Relaxed crystal structures

Ba2P2Se6 (P21/c), relaxed in r2SCAN+rVV10:
{"group": "P2_1/n", "cell": {"a": 10.351, "b": 7.865, "c": 7.036, "beta": 90.85}, "sites": [["Ba", "4e", 0.2504, 0.4075, -0.0405], ["P", "4e", 0.0599, 0.3884, 0.4546], ["Se", "4e", 0.2571, 0.483, 0.4314], ["Se", "4e", 0.9735, 0.2941, 0.1887], ["Se", "4e", 0.037, 0.2021, 0.6819]]}

Pb9As4S15 (R3m), relaxed in r2SCAN+rVV10:
{"group": "R3m", "cell": {"a": 17.785, "c": 7.795}, "sites": [["Pb", "18c", 0.225, 0.2438, 0], ["Pb", "9b", 0.1732, 0.0866, 0.4897], ["As", "9b", 0.3774, 0.1887, 0.778], ["As", "3a", 0, 0, 0.9412], ["S", "18c", 0.3008, 0.2467, 0.6563], ["S", "9b", 0.2974, 0.1487, 0.2279], ["S", "9b", 0.4974, 0.2487, 0.6129], ["S", "9b", 0.5374, 0.2687, 0.1355]]}

Ba3Pb6As4S15 (R3m), relaxed in r2SCAN+rVV10:
{"group": "R3m", "cell": {"a": 18.229, "c": 7.774}, "sites": [["Pb", "18c", 0.2266, 0.2489, 0], ["Ba", "9b", 0.171, 0.0855, 0.5029], ["As", "9b", 0.3902, 0.1951, 0.7798], ["As", "3a", 0, 0, 0.9231], ["S", "18c", 0.3151, 0.2527, 0.6666], ["S", "9b", 0.306, 0.153, 0.2076], ["S", "9b", 0.5022, 0.2511, 0.5958], ["S", "9b", 0.5392, 0.2696, 0.1201]]}

BaPbHf2S6 (Pmn21), relaxed in r2SCAN+rVV10:
{"group": "Pmn2_1", "cell": {"a": 9.811, "b": 7.042, "c": 6.836}, "sites": [["Ba", "2a", 0, 0.8007, 0.993], ["Pb", "2a", 0, 0.316, 0.5228], ["Hf", "4b", 0.7494, 0.7506, 0.5051], ["S", "2a", 0, 0.2377, 0.1061], ["S", "2a", 0, 0.7398, 0.4417], ["S", "4b", 0.7964, 0.0543, 0.7002], ["S", "4b", 0.7135, 0.4616, 0.2965]]}

BaPTe3 (P21/c), relaxed in r2SCAN+rVV10:
{"group": "P2_1/n", "cell": {"a": 10.835, "b": 8.347, "c": 7.744, "beta": 91.34}, "sites": [["Ba", "4e", 0.247, 0.4096, 0.9681], ["P", "4e", 0.0579, 0.3954, 0.4556], ["Te", "4e", 0.2666, 0.4977, 0.4173], ["Te", "4e", 0.9617, 0.2841, 0.1898], ["Te", "4e", 0.0403, 0.1991, 0.6852]]}

BaTi2O5 (C2/m), relaxed in r2SCAN+rVV10:
{"group": "C2/m", "cell": {"a": 16.898, "b": 3.881, "c": 9.454, "beta": 103.09}, "sites": [["Ba", "4i", 0.3691, 0, 0.0173], ["Ba", "2d", 0, 0.5, 0.5], ["Ti", "4i", 0.0387, 0, 0.2097], ["Ti", "4i", 0.2059, 0, 0.3729], ["Ti", "4i", 0.8332, 0, 0.3041], ["O", "4i", 0.535, 0, 0.2094], ["O", "4i", 0.108, 0, 0.4267], ["O", "4i", 0.1524, 0, 0.1854], ["O", "4i", 0.6752, 0, 0.6614], ["O", "4i", 0.7349, 0, 0.3992], ["O", "4i", 0.7882, 0, 0.1218], ["O", "4i", 0.9418, 0, 0.2878], ["O", "2a", 0, 0, 0]]}

BaNb2O3N2 (C2/m), relaxed in r2SCAN+rVV10:
{"group": "C2/m", "cell": {"a": 17.648, "b": 4.05, "c": 9.518, "beta": 104.21}, "sites": [["Ba", "4i", 0.3677, 0, 0.0175], ["Ba", "2d", 0, 0.5, 0.5], ["Nb", "4i", 0.0422, 0, 0.2229], ["Nb", "4i", 0.2122, 0, 0.3747], ["Nb", "4i", 0.8325, 0, 0.3072], ["O", "4i", 0.5315, 0, 0.209], ["N", "4i", 0.1073, 0, 0.4235], ["O", "4i", 0.1482, 0, 0.1748], ["N", "4i", 0.6748, 0, 0.6711], ["N", "4i", 0.7354, 0, 0.3955], ["O", "4i", 0.7915, 0, 0.1118], ["O", "4i", 0.9435, 0, 0.2893], ["O", "2a", 0, 0, 0]]}

Ba3Sn6As4S15 (R3m), relaxed in r2SCAN+rVV10:
{"group": "R3m", "cell": {"a": 18.063, "c": 7.823}, "sites": [["Sn", "18c", 0.2257, 0.2504, 0.005], ["Ba", "9b", 0.1714, 0.0857, 0.5025], ["As", "9b", 0.391, 0.1955, 0.7602], ["As", "3a", 0, 0, 0.9045], ["S", "18c", 0.3204, 0.2585, 0.6417], ["S", "9b", 0.3174, 0.1587, 0.2233], ["S", "9b", 0.5048, 0.2524, 0.5792], ["S", "9b", 0.5374, 0.2687, 0.1067]]}
